Relaxed point defects in VMg4O5 (I4/m)

Each is one defect in a periodic cell, named by the atoms that it adds and removes. Nearby atoms may have rearranged, and its site needn't be the most stable one. Unless it was free, the lattice is the bulk crystal's, which may come from another functional.

One V vacancy (Mg48O60V11, net moment 1 μB), relaxed in r2SCAN+U:
119
Lattice="6.6919 -6.6919 0 6.6919 6.6919 0 -20.0756 0 12.7135" pbc="T T T"
Mg 0.666 -1.973 2.003
Mg -1.977 -0.667 2.022
Mg 1.979 0.668 2.022
Mg -0.665 1.974 2.003
O 4.048 -5.392 2.116
O 1.304 -4.036 2.135
V 3.347 -3.345 2.092
O 5.39 -2.655 2.135
Mg 7.366 -2.02 2.088
O 2.645 -1.299 2.116
Mg 4.675 -0.672 2.087
O 6.693 0 2.12
Mg 8.71 0.673 2.087
O 4.048 1.305 2.129
Mg 6.02 2.021 2.088
O 1.296 2.646 2.116
V 3.347 3.346 2.09
O 5.398 4.047 2.116
O 2.646 5.388 2.129
O 0.001 0.001 2.316
O -0.681 -4.638 4.235
Mg 1.336 -4.017 4.206
O 3.347 -3.345 4.226
Mg -1.345 -2.667 4.206
Mg -4.018 -1.338 4.204
Mg 2.677 -1.328 4.205
O -2.004 -0.678 4.242
O 4.649 -0.686 4.233
V 0.001 0.001 4.234
V 6.693 0.001 4.229
O -4.647 0.687 4.233
O 2.005 0.679 4.242
Mg -2.675 1.329 4.204
Mg 4.02 1.339 4.204
Mg 1.347 2.668 4.206
O 3.347 3.346 4.225
Mg -1.334 4.018 4.206
O 0.683 4.639 4.235
O 0.665 -1.949 4.255
O -0.663 1.95 4.255
O -2.65 -5.39 6.335
O -5.39 -4.04 6.349
V -3.345 -3.345 6.342
O -1.3 -2.651 6.349
Mg -6.005 -2.029 6.332
O -4.04 -1.3 6.335
Mg -8.717 -0.684 6.318
O 0.001 0 6.281
Mg -4.665 0.685 6.318
Mg -7.377 2.03 6.332
O -5.391 2.66 6.331
V -3.345 3.346 6.342
O -1.299 4.033 6.331
Mg 0.685 -2.026 6.366
Mg -2.029 -0.686 6.352
O -6.691 0 6.401
Mg 2.031 0.687 6.352
O -2.659 1.301 6.353
Mg -0.683 2.027 6.366
O -4.031 5.392 6.353
O -6.012 -2.004 8.442
O -8.64 -0.663 8.429
O -2.053 -0.681 8.449
O -11.329 0.682 8.449
O -4.742 0.664 8.429
O -7.369 2.005 8.442
O -7.377 -4.648 8.451
Mg -5.352 -4.019 8.48
O -3.345 -3.345 8.459
Mg -8.019 -2.675 8.479
Mg -10.708 -1.334 8.478
Mg -4.024 -1.346 8.477
V -6.691 0.001 8.451
V 0.001 0.001 8.455
Mg -9.358 1.347 8.478
Mg -2.674 1.335 8.478
Mg -5.363 2.676 8.479
O -3.345 3.346 8.458
Mg -8.03 4.02 8.48
O -6.005 4.649 8.451
O -6.691 0 10.368
O -9.346 -5.388 10.549
O -10.728 -1.302 10.549
O -12.083 -4.047 10.568
V -10.037 -3.345 10.592
O -7.991 -2.644 10.567
Mg -12.71 -2.017 10.597
Mg -15.403 -0.672 10.595
O -13.383 0 10.563
Mg -11.363 0.673 10.595
O -9.336 1.295 10.568
Mg -14.055 2.018 10.597
O -12.078 2.645 10.554
V -10.037 3.346 10.594
O -7.996 4.048 10.554
O -10.738 5.398 10.568
Mg -6.024 -1.978 10.662
Mg -8.665 -0.665 10.68
Mg -4.717 0.666 10.68
Mg -7.359 1.979 10.662
O -14.102 -4.558 12.695
Mg -12.086 -4.094 12.699
O -10.037 -3.345 12.697
Mg -14.736 -2.659 12.696
O -12.686 -2.037 12.697
Mg -10.723 -1.353 12.701
Mg -17.477 -1.297 12.699
O -15.42 -0.697 12.7
O -8.824 -0.719 12.702
V -13.383 0 12.699
O -17.942 0.72 12.702
O -11.346 0.698 12.7
Mg -9.289 1.298 12.699
Mg -16.043 1.354 12.701
O -14.08 2.038 12.697
Mg -12.029 2.66 12.696
O -10.037 3.346 12.7
Mg -14.68 4.095 12.699
O -12.663 4.559 12.695
